Relaxed structures from a DFT study of these cases:
- the reaction C2H5O* + H2 → EtOH + H* at a full inhibitor layer of ethanol (bound by EtOH → C2H5O* + ½ H2; 5.9 per nm²) on bare Mo(110)
- H2 adsorbed on a full inhibitor layer of ethanol (bound by EtOH → C2H5O* + ½ H2; 5.9 per nm²) on bare Mo(110)

They can include metastable forms and reference structures, such as a clean host or a free molecule. Learned potentials proposed many of the starting structures, and made any amorphous part.

A slab (C18H45Mo88O9), relaxed in r2SCAN+rVV10 with the first 44 atoms held:
160
Lattice="12.9631 0 0 -6.1003 11.8623 0 0 0 27.5" pbc="T T F"
Mo 6.482 0 6
Mo 9.15 0.539 6
Mo 11.819 1.078 6
Mo 1.525 1.618 6
Mo 4.194 2.157 6
Mo 6.863 2.696 6
Mo 9.532 3.235 6
Mo -0.762 3.774 6
Mo 1.906 4.314 6
Mo 4.575 4.853 6
Mo 7.244 5.392 6
Mo -3.05 5.931 6
Mo -0.381 6.47 6
Mo 2.288 7.01 6
Mo 4.957 7.549 6
Mo 7.625 8.088 6
Mo -2.669 8.627 6
Mo 0 9.166 6
Mo 2.669 9.706 6
Mo 5.338 10.245 6
Mo -4.957 10.784 6
Mo -2.288 11.323 6
Mo 0 0 8.223
Mo 2.669 0.539 8.223
Mo 5.338 1.078 8.223
Mo 8.007 1.618 8.223
Mo 10.676 2.157 8.223
Mo 0.381 2.696 8.223
Mo 3.05 3.235 8.223
Mo 5.719 3.774 8.223
Mo 8.388 4.314 8.223
Mo -1.906 4.853 8.223
Mo 0.763 5.392 8.223
Mo 3.431 5.931 8.223
Mo 6.1 6.47 8.223
Mo 8.769 7.01 8.223
Mo -1.525 7.549 8.223
Mo 1.144 8.088 8.223
Mo 3.813 8.627 8.223
Mo 6.482 9.166 8.223
Mo -3.813 9.706 8.223
Mo -1.144 10.245 8.223
Mo 1.525 10.784 8.223
Mo 4.194 11.323 8.223
Mo 1.533 1.6 10.446
Mo 4.185 2.168 10.446
Mo 9.543 3.216 10.442
Mo 9.892 5.932 10.446
Mo -2.683 8.623 10.427
Mo 2.681 9.727 10.422
Mo -4.973 10.772 10.449
Mo 9.151 0.535 10.458
Mo 11.826 1.059 10.461
Mo 6.863 2.698 10.454
Mo -0.753 3.776 10.451
Mo 1.9 4.31 10.463
Mo 4.573 4.871 10.455
Mo 7.269 5.403 10.454
Mo -0.384 6.463 10.472
Mo 2.283 7.005 10.48
Mo 4.944 7.545 10.462
Mo 7.606 8.073 10.511
Mo 0.011 9.167 10.47
Mo 5.329 10.25 10.465
Mo -2.26 11.346 10.465
Mo 0.393 11.86 10.452
Mo 5.728 3.752 12.525
Mo 2.563 0.485 12.601
Mo 7.948 1.655 12.586
Mo 10.563 2.188 12.577
Mo 0.256 2.698 12.617
Mo 3.112 3.24 12.617
Mo -1.913 4.824 12.572
Mo 3.402 5.817 12.638
Mo -1.539 7.508 12.615
Mo 1.212 8.133 12.564
Mo 3.842 8.568 12.629
Mo 6.538 9.157 12.592
Mo -3.724 9.783 12.573
Mo -1.192 10.206 12.575
Mo 1.577 10.843 12.639
Mo 4.189 11.193 12.637
Mo 0.007 0.128 12.678
Mo 5.386 1.134 12.735
Mo 8.401 4.386 12.726
Mo 0.809 5.432 12.745
Mo 6.091 6.373 12.714
Mo 8.867 7.047 12.711
O 3.602 1.588 14.078
O -0.394 4.255 14.072
O 4.461 6.994 14.086
O 0.047 7.145 14.076
O 8.132 8.778 14.08
O -0.116 11.312 14.076
O 9.027 2.619 14.164
O 7.738 5.938 14.152
O 5.685 11.196 14.274
H 11.283 1.06 15.254
H -4.918 10.43 15.255
H 9.037 1.017 15.412
H 6.762 2.09 15.377
C -0.216 7.479 15.442
C -4.772 9.358 15.394
H -2.644 9.358 15.425
H 2.186 1.504 15.535
C 3.275 1.505 15.468
C 8.886 2.095 15.488
H -1.641 3.538 15.508
C -0.7 4.097 15.459
C 4.356 6.916 15.513
H -0.411 8.553 15.485
H 1.403 9.742 15.503
C -0.18 11.19 15.505
C 5.325 11.857 15.482
C 7.758 5.965 15.578
H -3.079 6.168 15.685
H 3.416 6.411 15.748
H -1.146 6.978 15.732
H 3.599 8.918 15.721
H 0.462 2.346 15.77
H 3.554 3.61 15.777
H 9.32 4.515 15.816
H 5.346 8.798 15.836
H -1.031 10.549 15.753
H 4.359 11.447 15.807
H 5.721 0.316 15.924
H 3.626 0.542 15.852
H -0.875 5.083 15.891
H 6.966 5.293 15.925
H 5.169 6.284 15.879
H 7.503 6.977 15.901
H 7.347 8.972 15.975
H 1.916 11.348 15.994
C 7.536 2.382 16.092
H 9.69 2.499 16.118
H 1.348 3.849 16.06
C 9.102 5.539 16.112
H 1.804 7.683 16.129
C 4.414 8.301 16.112
C -3.465 9.101 16.1
C 1.103 10.627 16.069
H 4.947 2.638 16.247
C 3.858 2.666 16.241
C 0.385 3.352 16.185
H 0.447 0.211 16.323
H 7.398 3.438 16.316
H 1.164 6.041 16.257
C 0.916 7.098 16.36
H -3.349 8.062 16.403
C 6.319 11.724 16.618
H 7.412 1.813 17.017
H -3.407 9.731 16.993
H 6.399 10.698 16.976
H 0.972 10.351 17.12
H 9.125 5.61 17.203
H 4.339 8.257 17.202
H 3.501 2.646 17.274
H 0.152 3.28 17.251
H 0.633 7.294 17.398
H 12.076 0.483 17.451

A slab (C18H47Mo88O9), relaxed in r2SCAN+rVV10 with the first 44 atoms held:
162
Lattice="12.9631 0 0 -6.1003 11.8623 0 0 0 27.5" pbc="T T F"
Mo 6.482 0 6
Mo 9.15 0.539 6
Mo 11.819 1.078 6
Mo 1.525 1.618 6
Mo 4.194 2.157 6
Mo 6.863 2.696 6
Mo 9.532 3.235 6
Mo -0.762 3.774 6
Mo 1.906 4.314 6
Mo 4.575 4.853 6
Mo 7.244 5.392 6
Mo -3.05 5.931 6
Mo -0.381 6.47 6
Mo 2.288 7.01 6
Mo 4.957 7.549 6
Mo 7.625 8.088 6
Mo -2.669 8.627 6
Mo 0 9.166 6
Mo 2.669 9.706 6
Mo 5.338 10.245 6
Mo -4.957 10.784 6
Mo -2.288 11.323 6
Mo 0 0 8.223
Mo 2.669 0.539 8.223
Mo 5.338 1.078 8.223
Mo 8.007 1.618 8.223
Mo 10.676 2.157 8.223
Mo 0.381 2.696 8.223
Mo 3.05 3.235 8.223
Mo 5.719 3.774 8.223
Mo 8.388 4.314 8.223
Mo -1.906 4.853 8.223
Mo 0.763 5.392 8.223
Mo 3.431 5.931 8.223
Mo 6.1 6.47 8.223
Mo 8.769 7.01 8.223
Mo -1.525 7.549 8.223
Mo 1.144 8.088 8.223
Mo 3.813 8.627 8.223
Mo 6.482 9.166 8.223
Mo -3.813 9.706 8.223
Mo -1.144 10.245 8.223
Mo 1.525 10.784 8.223
Mo 4.194 11.323 8.223
Mo 1.538 1.605 10.435
Mo 4.19 2.174 10.447
Mo 9.542 3.216 10.439
Mo 9.893 5.93 10.45
Mo -2.689 8.625 10.423
Mo 2.671 9.717 10.429
Mo 6.492 0.003 10.461
Mo 9.151 0.536 10.452
Mo 11.832 1.062 10.452
Mo 6.863 2.7 10.459
Mo -0.754 3.773 10.451
Mo 1.898 4.309 10.458
Mo 4.576 4.873 10.454
Mo 7.271 5.409 10.465
Mo -0.392 6.464 10.469
Mo 2.281 7.009 10.474
Mo 4.951 7.549 10.467
Mo 7.615 8.062 10.495
Mo 0.004 9.165 10.468
Mo 5.319 10.236 10.466
Mo -4.987 10.759 10.462
Mo -2.263 11.343 10.467
Mo 5.73 3.738 12.522
Mo 0.036 0.135 12.636
Mo 2.576 0.487 12.589
Mo 7.974 1.66 12.604
Mo 10.584 2.176 12.581
Mo 0.265 2.703 12.62
Mo 3.118 3.225 12.617
Mo -1.903 4.813 12.573
Mo 3.397 5.799 12.633
Mo -1.54 7.502 12.607
Mo 1.192 8.118 12.563
Mo 3.801 8.512 12.648
Mo -3.736 9.777 12.579
Mo -1.206 10.195 12.58
Mo 1.566 10.849 12.631
Mo 4.156 11.201 12.59
Mo 5.407 1.122 12.743
Mo 8.409 4.368 12.699
Mo 0.809 5.424 12.727
Mo 6.042 6.479 12.71
Mo 8.821 7.068 12.678
Mo 6.467 9.177 12.704
O 3.616 1.567 14.074
O -0.368 4.263 14.083
O 7.715 5.923 14.102
O 0.028 7.152 14.091
O 8.13 8.811 14.133
O 5.803 10.861 14.074
O -0.129 11.302 14.083
O 9.113 2.577 14.183
O 4.426 6.858 14.168
H -4.907 10.457 15.338
C -0.19 7.598 15.432
H -0.384 8.672 15.384
C -4.741 9.38 15.447
H -2.614 9.425 15.402
C 5.407 10.988 15.45
H 9.365 1.01 15.463
H 11.865 1.235 15.468
H 2.212 1.443 15.542
C 3.301 1.414 15.459
H 6.989 1.895 15.531
C 9.109 2.073 15.518
C -0.561 4.207 15.496
C 7.771 5.937 15.529
C 4.273 6.454 15.532
H 1.5 9.827 15.521
H 4.31 11.007 15.475
C -0.147 11.211 15.514
H -3.068 6.205 15.616
H -1.428 3.563 15.675
H 9.384 4.532 15.687
H 4.946 5.609 15.71
H 3.251 6.083 15.658
H 3.621 0.419 15.78
H -0.817 5.209 15.844
H -1.107 7.127 15.803
H -0.961 10.541 15.806
H 5.72 0.336 15.918
H 0.798 2.62 15.942
H 3.632 3.485 15.9
H 1.544 4.217 15.906
H 7.002 5.246 15.892
H 7.508 6.943 15.864
H 1.882 7.755 15.928
H 1.949 11.477 15.914
C 9.137 5.536 16.027
H 5.717 10.087 15.981
C 12.089 0.363 16.088
H 9.905 2.571 16.085
H 7.414 8.965 16.06
C -3.404 9.135 16.1
C 1.176 10.724 16.054
H 0.211 0.288 16.174
C 7.774 2.272 16.191
H 5.027 2.461 16.234
C 0.651 3.666 16.206
H 3.925 8.459 16.222
C 3.938 2.509 16.284
C 0.977 7.307 16.338
H 7.57 3.326 16.377
H 1.141 6.236 16.448
H 5.597 7.914 16.395
H -3.261 8.088 16.364
C 4.554 7.601 16.471
H -3.323 9.739 17.009
H 11.666 0.51 17.086
H 7.738 1.736 17.144
H 9.172 5.564 17.121
H 1.09 10.496 17.12
H 3.628 2.423 17.329
H 0.526 3.742 17.29
H 0.794 7.736 17.327
H 4.354 7.306 17.504
H 3.483 10.846 18.127
H 3.97 10.349 18.388

A slab (C18H47Mo88O9), relaxed in r2SCAN+rVV10 with the first 44 atoms held:
162
Lattice="12.9631 0 0 -6.1003 11.8623 0 0 0 27.5" pbc="T T F"
Mo 6.482 0 6
Mo 9.15 0.539 6
Mo 11.819 1.078 6
Mo 1.525 1.618 6
Mo 4.194 2.157 6
Mo 6.863 2.696 6
Mo 9.532 3.235 6
Mo -0.762 3.774 6
Mo 1.906 4.314 6
Mo 4.575 4.853 6
Mo 7.244 5.392 6
Mo -3.05 5.931 6
Mo -0.381 6.47 6
Mo 2.288 7.01 6
Mo 4.957 7.549 6
Mo 7.625 8.088 6
Mo -2.669 8.627 6
Mo 0 9.166 6
Mo 2.669 9.706 6
Mo 5.338 10.245 6
Mo -4.957 10.784 6
Mo -2.288 11.323 6
Mo 0 0 8.223
Mo 2.669 0.539 8.223
Mo 5.338 1.078 8.223
Mo 8.007 1.618 8.223
Mo 10.676 2.157 8.223
Mo 0.381 2.696 8.223
Mo 3.05 3.235 8.223
Mo 5.719 3.774 8.223
Mo 8.388 4.314 8.223
Mo -1.906 4.853 8.223
Mo 0.763 5.392 8.223
Mo 3.431 5.931 8.223
Mo 6.1 6.47 8.223
Mo 8.769 7.01 8.223
Mo -1.525 7.549 8.223
Mo 1.144 8.088 8.223
Mo 3.813 8.627 8.223
Mo 6.482 9.166 8.223
Mo -3.813 9.706 8.223
Mo -1.144 10.245 8.223
Mo 1.525 10.784 8.223
Mo 4.194 11.323 8.223
Mo 1.531 1.598 10.448
Mo 4.184 2.166 10.449
Mo -0.751 3.781 10.447
Mo 7.26 5.404 10.427
Mo 9.898 5.938 10.449
Mo -2.672 8.637 10.416
Mo 2.681 9.73 10.427
Mo -4.974 10.77 10.449
Mo 9.149 0.532 10.467
Mo 11.821 1.062 10.469
Mo 6.865 2.698 10.457
Mo 9.536 3.218 10.458
Mo 1.905 4.312 10.464
Mo 4.579 4.871 10.459
Mo -0.376 6.467 10.464
Mo 2.293 7.006 10.48
Mo 4.946 7.555 10.46
Mo 7.613 8.087 10.49
Mo 0.015 9.168 10.473
Mo 5.332 10.255 10.483
Mo -2.271 11.33 10.481
Mo 0.389 11.859 10.46
Mo 5.747 3.763 12.524
Mo 2.549 0.471 12.592
Mo 7.935 1.646 12.611
Mo 10.559 2.212 12.575
Mo 0.277 2.718 12.614
Mo 3.124 3.241 12.62
Mo -1.85 4.818 12.561
Mo 3.431 5.824 12.629
Mo 8.888 7.016 12.57
Mo -1.512 7.513 12.609
Mo 1.213 8.125 12.561
Mo 3.864 8.601 12.634
Mo 6.582 9.151 12.593
Mo -3.761 9.769 12.645
Mo -1.221 10.191 12.59
Mo 1.56 10.854 12.646
Mo -0.023 0.158 12.686
Mo 5.393 1.124 12.738
Mo 8.387 4.378 12.713
Mo 0.829 5.439 12.731
Mo 6.154 6.393 12.709
Mo 4.172 11.198 12.673
O 3.594 1.573 14.067
O 8.947 2.754 14.134
O -0.346 4.281 14.087
O 4.51 6.989 14.065
O 0.042 7.194 14.114
O -0.145 11.302 14.084
O 7.811 6.038 14.151
O 7.95 9.168 14.285
O 5.526 11.495 14.324
H 11.113 1.5 15.02
H -4.964 11.048 15.105
H -0.306 8.794 15.327
C 11.207 0.463 15.392
C 3.213 1.435 15.441
C -0.091 7.728 15.437
C -4.986 10 15.439
H 2.12 1.464 15.46
H 6.825 3.71 15.456
C -0.512 4.302 15.506
C 4.478 6.809 15.487
H -3.062 7.199 15.462
C -0.15 11.325 15.518
H 6.806 1.969 15.616
C 8.778 2.787 15.552
H 9.936 5.45 15.593
C 7.963 6.293 15.553
H 8.015 0 15.732
H 10.21 0.125 15.702
H -1.354 3.641 15.745
H 5.241 6.067 15.747
H 3.505 6.384 15.748
H 2.006 7.953 15.749
H -2.877 9.747 15.726
H 1.63 10.128 15.724
H 3.513 0.442 15.786
H 5.582 0.439 15.839
H 3.611 3.506 15.83
H -0.788 5.319 15.792
H 7.478 7.249 15.767
C 7.326 2.869 15.944
H 9.336 3.647 15.934
H 1.596 4.419 15.855
C 9.419 6.344 15.94
H -0.964 7.269 15.911
H 5.69 8.528 15.888
H 3.965 8.862 15.893
H -0.864 10.578 15.878
H 9.226 1.887 15.979
H 0.919 2.801 16.027
H 7.046 9.858 15.993
H 7.44 5.505 16.103
C 1.231 11.082 16.073
C 0.735 3.855 16.22
C 4.721 8.125 16.182
H 0.181 0.751 16.303
C 3.802 2.535 16.294
C 1.149 7.518 16.266
C -3.791 9.73 16.328
H 4.879 2.425 16.406
H 1.343 6.459 16.43
C 12.131 0.469 16.593
H -3.857 8.766 16.831
H 7.231 2.969 17.03
H 9.525 6.424 17.027
H -3.723 10.509 17.094
H 6.064 11.359 17.084
H 1.039 8.008 17.237
H 1.205 11.082 17.166
H 11.765 1.203 17.318
H 3.346 2.522 17.287
H 0.632 4.004 17.298
H 4.701 8 17.268
H 3.577 10.392 18.053
H 3.832 10.802 18.618

A slab (C18H45Mo88O9), relaxed in r2SCAN+rVV10 with the first 44 atoms held:
160
Lattice="12.9631 0 0 -6.1003 11.8623 0 0 0 27.5" pbc="T T F"
Mo 6.482 0 6
Mo 9.15 0.539 6
Mo 11.819 1.078 6
Mo 1.525 1.618 6
Mo 4.194 2.157 6
Mo 6.863 2.696 6
Mo 9.532 3.235 6
Mo -0.762 3.774 6
Mo 1.906 4.314 6
Mo 4.575 4.853 6
Mo 7.244 5.392 6
Mo -3.05 5.931 6
Mo -0.381 6.47 6
Mo 2.288 7.01 6
Mo 4.957 7.549 6
Mo 7.625 8.088 6
Mo -2.669 8.627 6
Mo 0 9.166 6
Mo 2.669 9.706 6
Mo 5.338 10.245 6
Mo -4.957 10.784 6
Mo -2.288 11.323 6
Mo 0 0 8.223
Mo 2.669 0.539 8.223
Mo 5.338 1.078 8.223
Mo 8.007 1.618 8.223
Mo 10.676 2.157 8.223
Mo 0.381 2.696 8.223
Mo 3.05 3.235 8.223
Mo 5.719 3.774 8.223
Mo 8.388 4.314 8.223
Mo -1.906 4.853 8.223
Mo 0.763 5.392 8.223
Mo 3.431 5.931 8.223
Mo 6.1 6.47 8.223
Mo 8.769 7.01 8.223
Mo -1.525 7.549 8.223
Mo 1.144 8.088 8.223
Mo 3.813 8.627 8.223
Mo 6.482 9.166 8.223
Mo -3.813 9.706 8.223
Mo -1.144 10.245 8.223
Mo 1.525 10.784 8.223
Mo 4.194 11.323 8.223
Mo 4.186 2.166 10.445
Mo 9.544 3.217 10.447
Mo -0.751 3.777 10.449
Mo 7.268 5.406 10.444
Mo 9.892 5.933 10.446
Mo -2.684 8.622 10.43
Mo 2.683 9.728 10.425
Mo -4.97 10.776 10.45
Mo 9.15 0.534 10.463
Mo 11.823 1.058 10.466
Mo 1.532 1.598 10.45
Mo 6.868 2.697 10.455
Mo 1.9 4.31 10.461
Mo 4.576 4.871 10.453
Mo -0.384 6.463 10.471
Mo 2.284 7.004 10.481
Mo 4.944 7.548 10.46
Mo 7.609 8.075 10.508
Mo 0.011 9.167 10.472
Mo 5.331 10.254 10.47
Mo -2.262 11.345 10.467
Mo 0.394 11.859 10.452
Mo 5.737 3.755 12.517
Mo 2.556 0.491 12.602
Mo 7.938 1.639 12.597
Mo 10.562 2.199 12.569
Mo 0.256 2.71 12.618
Mo 3.111 3.246 12.612
Mo -1.894 4.835 12.569
Mo 3.41 5.821 12.628
Mo -1.538 7.508 12.616
Mo 1.216 8.132 12.561
Mo 3.861 8.583 12.629
Mo 6.554 9.133 12.565
Mo -3.732 9.793 12.587
Mo -1.197 10.207 12.571
Mo 1.575 10.842 12.643
Mo -0.006 0.132 12.688
Mo 5.386 1.13 12.736
Mo 8.412 4.397 12.724
Mo 0.813 5.435 12.746
Mo 6.12 6.348 12.723
Mo 8.861 7.049 12.721
Mo 4.186 11.196 12.658
O 3.604 1.6 14.079
O 8.975 2.724 14.119
O -0.383 4.265 14.083
O 4.48 6.986 14.072
O 0.054 7.156 14.082
O 8.127 8.798 14.102
O -0.135 11.302 14.084
O 7.756 5.928 14.188
O 5.591 11.351 14.314
H 11.31 1.306 15.193
H -3.186 10.622 15.251
C -0.189 7.548 15.436
H -0.377 8.623 15.431
C 8.072 9.345 15.431
H 7.355 10.164 15.389
C 11.334 0.237 15.463
H 2.183 1.54 15.533
C 3.272 1.581 15.471
H 6.918 1.645 15.521
C 8.808 2.642 15.535
H 6.789 3.381 15.483
C -0.672 4.162 15.477
C 4.364 6.859 15.494
C -0.168 11.182 15.513
H -1.609 3.601 15.566
C 7.787 6.012 15.614
H 1.551 9.896 15.552
H 3.517 3.707 15.662
H 3.386 6.423 15.708
H -3.369 7.157 15.743
H 9.845 5.426 15.804
H 5.12 6.144 15.833
H -1.114 7.062 15.764
H 3.768 8.907 15.771
H -0.929 10.445 15.782
H 4.217 11.802 15.752
H 5.611 0.277 15.933
H 3.659 0.66 15.913
H 9.344 1.761 15.895
H 0.507 2.433 15.866
C 7.356 2.558 15.921
H -0.842 5.167 15.867
H 7.133 6.834 15.911
H 5.499 8.643 15.909
C -3.561 9.852 15.932
H 1.917 11.587 15.865
H 9.276 3.525 15.982
H 7.356 5.094 16.021
H -2.812 9.061 15.988
H 1.381 3.957 16.065
C 9.185 6.227 16.135
H 1.849 7.764 16.059
C 4.526 8.211 16.148
H 7.682 8.582 16.109
C 1.188 10.797 16.055
C 3.816 2.795 16.188
H 4.903 2.774 16.228
C 0.425 3.459 16.226
H 1.186 6.146 16.328
H 0.337 0.256 16.361
C 0.958 7.212 16.354
C 12.267 0.035 16.641
H -3.692 10.286 16.929
H 7.246 2.571 17.01
H 6.118 10.875 17.021
H 1.133 10.611 17.132
H 3.428 2.83 17.21
H 9.182 6.263 17.229
H 4.427 8.132 17.234
H 0.205 3.441 17.297
H 0.702 7.49 17.381
H 11.98 0.713 17.45

A slab (C18H45Mo88O9), relaxed in r2SCAN+rVV10 with the first 44 atoms held:
160
Lattice="12.9631 0 0 -6.1003 11.8623 0 0 0 27.5" pbc="T T F"
Mo 6.482 0 6
Mo 9.15 0.539 6
Mo 11.819 1.078 6
Mo 1.525 1.618 6
Mo 4.194 2.157 6
Mo 6.863 2.696 6
Mo 9.532 3.235 6
Mo -0.762 3.774 6
Mo 1.906 4.314 6
Mo 4.575 4.853 6
Mo 7.244 5.392 6
Mo -3.05 5.931 6
Mo -0.381 6.47 6
Mo 2.288 7.01 6
Mo 4.957 7.549 6
Mo 7.625 8.088 6
Mo -2.669 8.627 6
Mo 0 9.166 6
Mo 2.669 9.706 6
Mo 5.338 10.245 6
Mo -4.957 10.784 6
Mo -2.288 11.323 6
Mo 0 0 8.223
Mo 2.669 0.539 8.223
Mo 5.338 1.078 8.223
Mo 8.007 1.618 8.223
Mo 10.676 2.157 8.223
Mo 0.381 2.696 8.223
Mo 3.05 3.235 8.223
Mo 5.719 3.774 8.223
Mo 8.388 4.314 8.223
Mo -1.906 4.853 8.223
Mo 0.763 5.392 8.223
Mo 3.431 5.931 8.223
Mo 6.1 6.47 8.223
Mo 8.769 7.01 8.223
Mo -1.525 7.549 8.223
Mo 1.144 8.088 8.223
Mo 3.813 8.627 8.223
Mo 6.482 9.166 8.223
Mo -3.813 9.706 8.223
Mo -1.144 10.245 8.223
Mo 1.525 10.784 8.223
Mo 4.194 11.323 8.223
Mo 1.538 1.605 10.436
Mo 4.19 2.174 10.448
Mo 9.541 3.217 10.439
Mo -2.689 8.626 10.422
Mo 2.671 9.716 10.43
Mo 6.492 0.003 10.461
Mo 9.152 0.537 10.451
Mo 11.832 1.063 10.451
Mo 6.864 2.701 10.458
Mo -0.753 3.774 10.45
Mo 1.899 4.309 10.458
Mo 4.576 4.873 10.455
Mo 7.27 5.41 10.464
Mo 9.893 5.93 10.451
Mo -0.392 6.464 10.468
Mo 2.282 7.008 10.474
Mo 4.951 7.549 10.467
Mo 7.615 8.063 10.495
Mo 0.005 9.165 10.468
Mo 5.319 10.237 10.466
Mo -4.987 10.759 10.462
Mo -2.263 11.343 10.467
Mo 5.732 3.738 12.521
Mo 0.036 0.137 12.638
Mo 2.575 0.486 12.59
Mo 7.974 1.66 12.601
Mo 10.586 2.175 12.579
Mo 0.265 2.703 12.62
Mo 3.118 3.225 12.619
Mo -1.899 4.814 12.572
Mo 3.399 5.799 12.632
Mo -1.538 7.503 12.606
Mo 1.191 8.117 12.562
Mo 3.8 8.512 12.646
Mo -3.737 9.778 12.58
Mo -1.207 10.193 12.581
Mo 1.564 10.85 12.631
Mo 4.155 11.203 12.59
Mo 5.409 1.119 12.745
Mo 8.412 4.367 12.705
Mo 0.811 5.426 12.725
Mo 6.047 6.482 12.712
Mo 8.82 7.065 12.674
Mo 6.467 9.175 12.706
O 3.619 1.564 14.074
O -0.366 4.265 14.081
O 7.721 5.928 14.107
O 0.026 7.151 14.091
O 8.128 8.823 14.139
O 5.801 10.861 14.073
O -0.129 11.296 14.087
O 9.11 2.593 14.173
O 4.43 6.851 14.17
H -4.899 10.482 15.33
C -0.176 7.601 15.434
H -0.368 8.674 15.386
C -4.736 9.405 15.448
H -2.608 9.459 15.402
C 5.392 10.975 15.446
H 9.371 1.046 15.474
H 11.849 1.223 15.493
H 2.223 1.421 15.55
C 3.312 1.405 15.46
H 6.986 1.909 15.515
C 9.104 2.106 15.515
C -0.55 4.204 15.494
C 7.791 5.967 15.533
C 4.291 6.429 15.53
H 1.517 9.826 15.547
H 4.295 10.997 15.462
C -0.126 11.216 15.52
H -3.047 6.224 15.592
H -1.42 3.564 15.676
H 9.397 4.556 15.706
H 4.965 5.58 15.689
H 3.271 6.057 15.663
H 3.645 0.411 15.776
H -0.798 5.206 15.849
H -1.088 7.131 15.818
H -0.928 10.541 15.831
H 1.979 11.493 15.835
H 5.739 0.342 15.919
H 0.809 2.611 15.902
H 3.631 3.477 15.9
H 1.555 4.208 15.898
H 7.021 5.289 15.918
H 7.538 6.981 15.851
H 1.905 7.742 15.887
C 9.159 5.568 16.026
H 5.698 10.069 15.97
C 1.211 10.75 16.042
C 12.068 0.344 16.104
H 9.892 2.618 16.08
H 7.42 8.998 16.069
C -3.397 9.161 16.098
H 0.189 0.269 16.201
C 7.762 2.302 16.175
H 5.033 2.463 16.231
C 0.664 3.651 16.191
C 3.944 2.503 16.284
H 7.547 3.357 16.342
C 1.005 7.309 16.322
H 3.942 8.418 16.268
H 1.16 6.237 16.442
H 5.623 7.884 16.389
H -3.25 8.114 16.356
C 4.585 7.561 16.483
H -3.319 9.76 17.01
H 11.634 0.477 17.1
H 7.724 1.781 17.136
H 9.206 5.621 17.118
H 1.161 10.581 17.122
H 3.638 2.418 17.33
H 0.541 3.704 17.276
H 0.846 7.751 17.31
H 4.413 7.244 17.515

A slab (C16H41Mo88O8), relaxed in r2SCAN+rVV10 with the first 44 atoms held:
153
Lattice="12.9631 0 0 -6.1003 11.8623 0 0 0 27.5" pbc="T T F"
Mo 6.482 0 6
Mo 9.15 0.539 6
Mo 11.819 1.078 6
Mo 1.525 1.618 6
Mo 4.194 2.157 6
Mo 6.863 2.696 6
Mo 9.532 3.235 6
Mo -0.762 3.774 6
Mo 1.906 4.314 6
Mo 4.575 4.853 6
Mo 7.244 5.392 6
Mo -3.05 5.931 6
Mo -0.381 6.47 6
Mo 2.288 7.01 6
Mo 4.957 7.549 6
Mo 7.625 8.088 6
Mo -2.669 8.627 6
Mo 0 9.166 6
Mo 2.669 9.706 6
Mo 5.338 10.245 6
Mo -4.957 10.784 6
Mo -2.288 11.323 6
Mo 0 0 8.223
Mo 2.669 0.539 8.223
Mo 5.338 1.078 8.223
Mo 8.007 1.618 8.223
Mo 10.676 2.157 8.223
Mo 0.381 2.696 8.223
Mo 3.05 3.235 8.223
Mo 5.719 3.774 8.223
Mo 8.388 4.314 8.223
Mo -1.906 4.853 8.223
Mo 0.763 5.392 8.223
Mo 3.431 5.931 8.223
Mo 6.1 6.47 8.223
Mo 8.769 7.01 8.223
Mo -1.525 7.549 8.223
Mo 1.144 8.088 8.223
Mo 3.813 8.627 8.223
Mo 6.482 9.166 8.223
Mo -3.813 9.706 8.223
Mo -1.144 10.245 8.223
Mo 1.525 10.784 8.223
Mo 4.194 11.323 8.223
Mo 11.832 1.054 10.447
Mo 1.539 1.607 10.446
Mo 9.538 3.214 10.437
Mo -2.688 8.632 10.418
Mo 2.672 9.725 10.43
Mo -4.968 10.775 10.441
Mo 6.487 0.003 10.462
Mo 9.147 0.535 10.45
Mo 4.191 2.175 10.451
Mo 6.866 2.706 10.465
Mo -0.751 3.773 10.452
Mo 1.899 4.31 10.456
Mo 4.578 4.881 10.461
Mo 7.263 5.412 10.461
Mo 9.89 5.932 10.466
Mo -0.382 6.463 10.473
Mo 2.284 7.011 10.479
Mo 4.944 7.554 10.454
Mo 7.615 8.065 10.462
Mo 0.006 9.166 10.472
Mo 5.334 10.238 10.468
Mo -2.267 11.345 10.48
Mo 5.746 3.75 12.515
Mo 0.045 0.087 12.634
Mo 2.583 0.477 12.597
Mo 7.984 1.658 12.594
Mo 10.602 2.158 12.593
Mo 0.261 2.682 12.613
Mo 3.127 3.236 12.615
Mo -1.91 4.788 12.559
Mo 3.403 5.808 12.631
Mo 8.828 7.044 12.634
Mo 1.192 8.13 12.578
Mo 6.472 9.212 12.593
Mo -3.758 9.73 12.588
Mo -1.176 10.215 12.577
Mo 4.146 11.218 12.618
Mo 5.403 1.143 12.749
Mo 8.439 4.353 12.745
Mo 0.808 5.439 12.732
Mo 6.109 6.577 12.715
Mo -1.538 7.553 12.651
Mo 3.78 8.532 12.651
Mo 1.565 10.848 12.652
H -3.104 8.154 13.804
O 3.617 1.587 14.072
O -0.359 4.252 14.067
O 7.736 5.954 14.126
O 4.447 6.905 14.128
O 0.046 7.137 14.096
O 5.81 10.837 14.069
O -0.12 11.328 14.085
O 9.11 2.597 14.171
H 9.329 1.066 15.504
C 3.303 1.524 15.467
H 2.216 1.569 15.55
H 6.952 1.876 15.512
C 9.068 2.131 15.522
H -1.639 3.634 15.516
C -0.661 4.119 15.457
C 7.785 6.152 15.542
C 4.334 6.602 15.523
C -0.179 7.496 15.464
H -0.378 8.57 15.489
H 1.445 9.792 15.534
C 5.829 11.1 15.478
C -0.202 11.174 15.511
H 11.744 0.311 15.609
H 3.339 6.186 15.694
H -3.076 6.512 15.659
H 7.51 7.196 15.732
H -1.031 10.49 15.729
H -4.998 11.279 15.661
H 0.365 2.278 15.786
H 3.629 3.62 15.787
H 5.058 5.815 15.755
H -1.094 6.996 15.795
H 5.645 0.283 15.944
H 3.619 0.55 15.85
H 9.433 4.819 15.88
H -0.758 5.116 15.888
H 7.363 9.646 15.908
H 4.993 10.552 15.925
H 1.366 3.718 16.046
H 7.025 5.505 15.995
H 1.875 7.684 16.029
H 1.882 11.432 15.98
C 7.71 2.354 16.137
H 5.036 2.622 16.149
H 9.841 2.652 16.098
C 9.148 5.847 16.107
H 3.845 8.617 16.068
C 1.104 10.675 16.08
C 7.147 10.701 16.099
C 3.948 2.666 16.218
C 0.369 3.296 16.183
H 7.471 3.418 16.185
H 5.567 8.238 16.179
H 1.201 6.072 16.304
C 0.986 7.142 16.349
C 4.565 7.842 16.349
H 7.668 1.936 17.147
H 0.989 10.421 17.138
H 9.145 5.983 17.192
H 7.121 10.869 17.179
H 3.659 2.636 17.272
H 0.14 3.262 17.252
H 0.765 7.412 17.384
H 4.448 7.625 17.414
